Relaxed structures: Fm-3m LiCl(100) on Pm-3m KMnF3(100)

5 cells of LiCl(100) on 2 of KMnF3(100), with [031] along [001]; the film is strained by +3.4% and +3.4% in the plane and −1.9% along its normal. The learned potential PET-MAD placed the film on the substrate, for up to three pairs of terminations. DFT then relaxed up to 6 Å on each side of the interface, with the rest of the substrate held and the rest of the film rigid, and the same atoms of each slab alone.

The interface (40 Cl, 60 F, 20 K, 40 Li and 20 Mn atoms), relaxed in r2SCAN+rVV10:
180
Lattice="5.8731 5.8731 0 -5.8731 5.8731 0 0 0 51.2" pbc="T T F"
F -2.935 2.935 6.614
F -0.009 5.875 6.613
F 5.864 5.875 6.613
F -2.935 8.809 6.614
K 0 2.938 6.827
K -2.93 5.878 6.825
K 2.943 5.878 6.825
K 0 8.811 6.827
F -1.469 1.468 8.619
Mn 2.935 2.936 8.56
F -4.404 4.408 8.613
F -1.467 4.405 8.617
F 1.469 4.408 8.613
F 4.406 4.405 8.617
Mn -0.001 5.872 8.559
Mn 5.872 5.872 8.559
F -4.403 7.34 8.617
F -1.469 7.341 8.619
F 1.47 7.34 8.617
Mn 2.935 8.809 8.56
K -0.002 2.937 10.605
F 2.935 2.936 10.553
F -5.871 5.873 10.55
K -2.939 5.874 10.603
F 0.002 5.873 10.55
K 2.934 5.874 10.603
K -0.002 8.81 10.605
F 2.935 8.809 10.553
Mn 0 0 12.527
F -1.468 1.468 12.527
F 1.468 1.468 12.527
Mn -2.937 2.937 12.527
Mn 2.937 2.937 12.527
F -4.405 4.405 12.527
F -1.468 4.405 12.527
F 1.468 4.405 12.527
F 4.405 4.405 12.527
Mn 0 5.873 12.527
F -1.468 7.341 12.527
F 1.468 7.341 12.527
F 0 0 14.603
F -2.937 2.937 14.603
K 0 2.937 14.603
F 2.937 2.937 14.603
K -2.937 5.873 14.603
F 0 5.873 14.603
K 2.936 5.873 14.603
K 0 8.81 14.603
Mn 0 0 16.679
F -1.468 1.468 16.679
F 1.468 1.468 16.679
Mn -2.937 2.937 16.679
Mn 2.937 2.937 16.679
F -4.405 4.405 16.679
F -1.468 4.405 16.679
F 1.468 4.405 16.679
F 4.405 4.405 16.679
Mn 0 5.873 16.679
F -1.468 7.341 16.679
F 1.468 7.341 16.679
F 0 0 18.756
F -2.937 2.937 18.756
K 0 2.937 18.756
F 2.937 2.937 18.756
K -2.937 5.873 18.756
F 0 5.873 18.756
K 2.936 5.873 18.756
K 0 8.81 18.756
F 1.443 1.523 20.715
F -1.441 4.349 20.715
F -1.416 7.364 20.712
F 1.418 10.256 20.716
Mn 0.021 0.024 20.841
Mn -0.02 5.849 20.841
Mn -2.912 8.789 20.842
Mn 2.913 8.829 20.841
F 1.498 4.41 20.92
F 4.403 4.431 20.919
F 1.471 7.314 20.92
F 4.375 7.336 20.918
K -0.008 2.939 22.814
K 2.94 5.873 22.766
K 0 8.807 22.817
F -3.095 3.276 22.914
F -0.343 5.712 22.914
F -5.533 6.037 22.914
F -2.768 8.466 22.914
K -2.938 5.872 23.07
F 1.573 4.335 24.482
F 4.473 4.51 24.487
F 1.403 7.235 24.484
F 4.3 7.407 24.488
Mn -0.08 0.192 24.932
Mn 0.083 5.679 24.931
Mn 2.745 8.727 24.932
Mn -2.743 8.891 24.931
F 1.548 1.663 25.323
F -1.542 4.207 25.322
F -1.269 7.264 25.323
F 1.274 10.353 25.322
Li 1.595 1.921 27.232
Li -1.587 3.947 27.231
Li -1.01 7.218 27.231
Li 1.015 10.4 27.231
Cl -0.569 0.815 27.367
Cl 0.576 5.054 27.365
Cl 2.121 8.236 27.366
Cl -2.117 9.38 27.366
Cl -2.933 5.87 27.64
Li 2.94 5.871 27.605
Li -0.547 1.163 29.943
Cl 1.686 2.356 29.904
Cl -1.677 3.508 29.903
Li 0.542 4.728 29.942
Cl -0.572 7.126 29.904
Li 1.788 8.267 29.943
Li -1.777 9.356 29.943
Cl 0.58 10.489 29.904
Li -2.949 5.886 29.991
Cl 2.939 5.871 29.969
Cl -0.584 1.173 32.417
Li 1.765 2.347 32.417
Li -1.758 3.522 32.417
Cl 0.591 4.697 32.417
Cl -2.933 5.871 32.417
Li 2.94 5.871 32.417
Li -0.584 7.046 32.417
Cl 1.765 8.22 32.417
Cl -1.758 9.395 32.417
Li 0.591 10.57 32.417
Li -0.584 1.173 34.909
Cl 1.765 2.347 34.909
Cl -1.758 3.522 34.909
Li 0.591 4.697 34.909
Li -2.933 5.871 34.909
Cl 2.94 5.871 34.909
Cl -0.584 7.046 34.909
Li 1.765 8.22 34.909
Li -1.758 9.395 34.909
Cl 0.591 10.57 34.909
Cl -0.584 1.173 37.401
Li 1.765 2.347 37.401
Li -1.758 3.522 37.401
Cl 0.591 4.697 37.401
Cl -2.933 5.871 37.401
Li 2.94 5.871 37.401
Li -0.584 7.046 37.401
Cl 1.765 8.22 37.401
Cl -1.758 9.395 37.401
Li 0.591 10.57 37.401
Li -0.584 1.173 39.893
Cl 1.765 2.347 39.893
Cl -1.758 3.522 39.893
Li 0.591 4.697 39.893
Li -2.933 5.871 39.893
Cl 2.94 5.871 39.893
Cl -0.584 7.046 39.893
Li 1.765 8.22 39.893
Li -1.758 9.395 39.893
Cl 0.591 10.57 39.893
Cl -0.586 1.171 42.358
Li 1.779 2.358 42.421
Li -1.745 3.533 42.421
Cl 0.589 4.695 42.358
Cl -2.935 5.87 42.358
Li 2.953 5.882 42.421
Li -0.571 7.057 42.421
Cl 1.763 8.219 42.358
Cl -1.761 9.394 42.358
Li 0.604 10.581 42.421
Li -0.581 1.18 44.746
Li 0.593 4.704 44.746
Li -2.931 5.878 44.746
Li 1.768 8.228 44.746
Li -1.756 9.402 44.746
Cl 1.766 2.347 44.921
Cl -1.758 3.522 44.921
Cl 2.941 5.871 44.921
Cl -0.583 7.045 44.921
Cl 0.592 10.569 44.921

The strained slab of Fm-3m LiCl(100) alone (40 Cl and 40 Li atoms), relaxed in r2SCAN+rVV10:
80
Lattice="5.8731 5.8731 0 -5.8731 5.8731 0 0 0 30.72" pbc="T T F"
Cl -0.582 1.169 6.594
Cl 0.593 4.693 6.594
Cl -2.931 5.867 6.594
Cl 1.767 8.216 6.594
Cl -1.757 9.391 6.594
Li 1.767 2.348 6.769
Li -1.757 3.522 6.769
Li 2.942 5.871 6.769
Li -0.582 7.046 6.769
Li 0.593 10.57 6.769
Li -0.581 1.172 9.096
Li 0.593 4.696 9.096
Li -2.93 5.87 9.096
Li 1.768 8.22 9.096
Li -1.756 9.394 9.096
Cl 1.768 2.344 9.157
Cl -1.756 3.519 9.157
Cl 2.943 5.868 9.157
Cl -0.581 7.043 9.157
Cl 0.593 10.566 9.157
Cl -0.581 1.17 11.622
Li 1.768 2.344 11.622
Li -1.756 3.519 11.622
Cl 0.594 4.694 11.622
Cl -2.93 5.868 11.622
Li 2.943 5.868 11.622
Li -0.581 7.043 11.622
Cl 1.768 8.217 11.622
Cl -1.755 9.392 11.622
Li 0.594 10.567 11.622
Li -0.581 1.17 14.114
Cl 1.768 2.344 14.114
Cl -1.756 3.519 14.114
Li 0.594 4.694 14.114
Li -2.93 5.868 14.114
Cl 2.943 5.868 14.114
Cl -0.581 7.043 14.114
Li 1.768 8.217 14.114
Li -1.755 9.392 14.114
Cl 0.594 10.567 14.114
Cl -0.581 1.17 16.606
Li 1.768 2.344 16.606
Li -1.756 3.519 16.606
Cl 0.594 4.694 16.606
Cl -2.93 5.868 16.606
Li 2.943 5.868 16.606
Li -0.581 7.043 16.606
Cl 1.768 8.217 16.606
Cl -1.755 9.392 16.606
Li 0.594 10.567 16.606
Li -0.581 1.17 19.098
Cl 1.768 2.344 19.098
Cl -1.756 3.519 19.098
Li 0.594 4.694 19.098
Li -2.93 5.868 19.098
Cl 2.943 5.868 19.098
Cl -0.581 7.043 19.098
Li 1.768 8.217 19.098
Li -1.755 9.392 19.098
Cl 0.594 10.567 19.098
Cl -0.583 1.168 21.563
Li 1.781 2.355 21.625
Li -1.742 3.53 21.625
Cl 0.591 4.692 21.563
Cl -2.932 5.867 21.563
Li 2.956 5.879 21.625
Li -0.568 7.054 21.625
Cl 1.766 8.216 21.563
Cl -1.758 9.391 21.563
Li 0.607 10.578 21.625
Li -0.578 1.177 23.951
Li 0.596 4.701 23.951
Li -2.928 5.875 23.951
Li 1.771 8.225 23.951
Li -1.753 9.399 23.951
Cl 1.769 2.344 24.126
Cl -1.755 3.519 24.126
Cl 2.944 5.868 24.126
Cl -0.58 7.042 24.126
Cl 0.594 10.566 24.126

The interface (40 Cl, 60 F, 20 K, 40 Li and 20 Mn atoms), relaxed in r2SCAN+rVV10:
180
Lattice="5.8731 5.8731 0 -5.8731 5.8731 0 0 0 51.2" pbc="T T F"
F -1.467 1.469 6.604
F 1.468 1.473 6.606
F -4.409 4.411 6.605
F -1.472 4.406 6.605
F 1.464 4.411 6.605
F 4.401 4.406 6.605
F -1.467 7.342 6.604
F 1.468 7.346 6.606
Mn -0.002 0.001 6.657
Mn 2.934 2.937 6.657
Mn -0.002 5.874 6.657
Mn 2.934 8.81 6.657
K 0 2.944 8.548
K -2.933 5.876 8.545
K 2.941 5.876 8.545
K 0 8.817 8.548
F 2.935 2.936 8.616
F -0.003 5.873 8.616
F 5.87 5.873 8.616
F 2.935 8.809 8.616
F 1.467 1.47 10.587
Mn 2.934 2.935 10.59
F -4.405 4.409 10.586
F -1.466 4.403 10.587
F 1.468 4.409 10.586
Mn -0.002 5.872 10.59
Mn 5.872 5.872 10.59
F -1.47 7.341 10.587
F 1.467 7.343 10.587
F 4.403 7.341 10.587
Mn 2.934 8.809 10.59
F -1.466 10.276 10.587
F 0 0 12.558
F -2.937 2.937 12.558
K 0 2.937 12.558
F 2.937 2.937 12.558
K -2.937 5.873 12.558
F 0 5.873 12.558
K 2.936 5.873 12.558
K 0 8.81 12.558
Mn 0 0 14.635
F -1.468 1.468 14.635
F 1.468 1.468 14.635
Mn -2.937 2.937 14.635
Mn 2.937 2.937 14.635
F -4.405 4.405 14.635
F -1.468 4.405 14.635
F 1.468 4.405 14.635
F 4.405 4.405 14.635
Mn 0 5.873 14.635
F -1.468 7.341 14.635
F 1.468 7.341 14.635
F 0 0 16.711
F -2.937 2.937 16.711
K 0 2.937 16.711
F 2.937 2.937 16.711
K -2.937 5.873 16.711
F 0 5.873 16.711
K 2.936 5.873 16.711
K 0 8.81 16.711
Mn 0 0 18.787
F -1.468 1.468 18.787
F 1.468 1.468 18.787
Mn -2.937 2.937 18.787
Mn 2.937 2.937 18.787
F -4.405 4.405 18.787
F -1.468 4.405 18.787
F 1.468 4.405 18.787
F 4.405 4.405 18.787
Mn 0 5.873 18.787
F -1.468 7.341 18.787
F 1.468 7.341 18.787
K 0 2.936 20.731
K -2.937 5.875 20.756
K 2.936 5.872 20.757
F -0.048 6 20.832
K -0.001 8.809 20.802
F 2.81 8.761 20.831
F -2.812 8.852 20.832
F 0.044 11.623 20.831
F -1.534 4.4 22.612
F 1.462 4.467 22.612
F -4.342 7.345 22.615
F 4.407 7.277 22.616
Mn 2.929 2.991 22.894
Mn -5.819 5.878 22.893
Mn -0.057 5.866 22.893
Mn 2.941 8.753 22.892
F 1.41 7.341 22.964
F -1.47 7.398 22.966
F 1.464 10.219 22.961
F -1.413 10.277 22.963
K -0.002 2.936 24.321
K -2.938 5.866 24.629
K 2.936 5.874 24.629
K -0.002 8.809 24.77
F 0.312 0.38 24.912
F -2.559 2.627 24.912
F 2.551 3.255 24.912
F -0.315 5.489 24.912
Li 2.534 3.373 26.796
Li -0.437 5.472 26.796
Li -5.441 6.274 26.796
Li 3.334 8.377 26.796
Cl -3.91 4.357 27.096
Cl 4.451 4.903 27.094
Cl 1.418 6.844 27.093
Cl -1.969 7.39 27.091
Cl -0.004 2.936 27.18
Li -0.002 8.81 27.638
Cl 2.332 4.069 29.616
Cl -1.133 5.272 29.616
Cl -4.744 6.478 29.617
Cl 3.537 7.68 29.617
Li -0.003 2.938 29.689
Li -3.493 4.249 29.66
Li 4.565 5.319 29.66
Li 1.306 6.432 29.661
Li -2.381 7.508 29.661
Cl -0.004 8.81 29.821
Cl -0.003 2.938 32.151
Cl -3.527 4.113 32.151
Li 2.346 4.113 32.151
Li -1.177 5.287 32.151
Cl 4.695 5.287 32.151
Li -4.701 6.462 32.151
Cl 1.172 6.462 32.151
Cl -2.352 7.637 32.151
Li 3.521 7.637 32.151
Li -0.003 8.811 32.151
Li -0.003 2.938 34.643
Li -3.527 4.113 34.643
Cl 2.346 4.113 34.643
Cl -1.177 5.287 34.643
Li 4.695 5.287 34.643
Cl -4.701 6.462 34.643
Li 1.172 6.462 34.643
Li -2.352 7.637 34.643
Cl 3.521 7.637 34.643
Cl -0.003 8.811 34.643
Cl -0.003 2.938 37.135
Cl -3.527 4.113 37.135
Li 2.346 4.113 37.135
Li -1.177 5.287 37.135
Cl 4.695 5.287 37.135
Li -4.701 6.462 37.135
Cl 1.172 6.462 37.135
Cl -2.352 7.637 37.135
Li 3.521 7.637 37.135
Li -0.003 8.811 37.135
Li -0.003 2.938 39.627
Li -3.527 4.113 39.627
Cl 2.346 4.113 39.627
Cl -1.177 5.287 39.627
Li 4.695 5.287 39.627
Cl -4.701 6.462 39.627
Li 1.172 6.462 39.627
Li -2.352 7.637 39.627
Cl 3.521 7.637 39.627
Cl -0.003 8.811 39.627
Cl -0.005 2.937 42.092
Cl -3.529 4.111 42.092
Cl 4.693 5.286 42.092
Cl 1.169 6.461 42.092
Cl -2.354 7.635 42.092
Li 2.36 4.124 42.154
Li -1.164 5.298 42.154
Li -4.688 6.473 42.154
Li 3.534 7.648 42.154
Li 0.01 8.822 42.154
Li 0 2.946 44.48
Li -3.524 4.12 44.48
Li 4.698 5.295 44.48
Li 1.174 6.469 44.48
Li -2.35 7.644 44.48
Cl 2.347 4.112 44.655
Cl -1.177 5.287 44.655
Cl -4.701 6.462 44.655
Cl 3.522 7.636 44.655
Cl -0.002 8.811 44.655
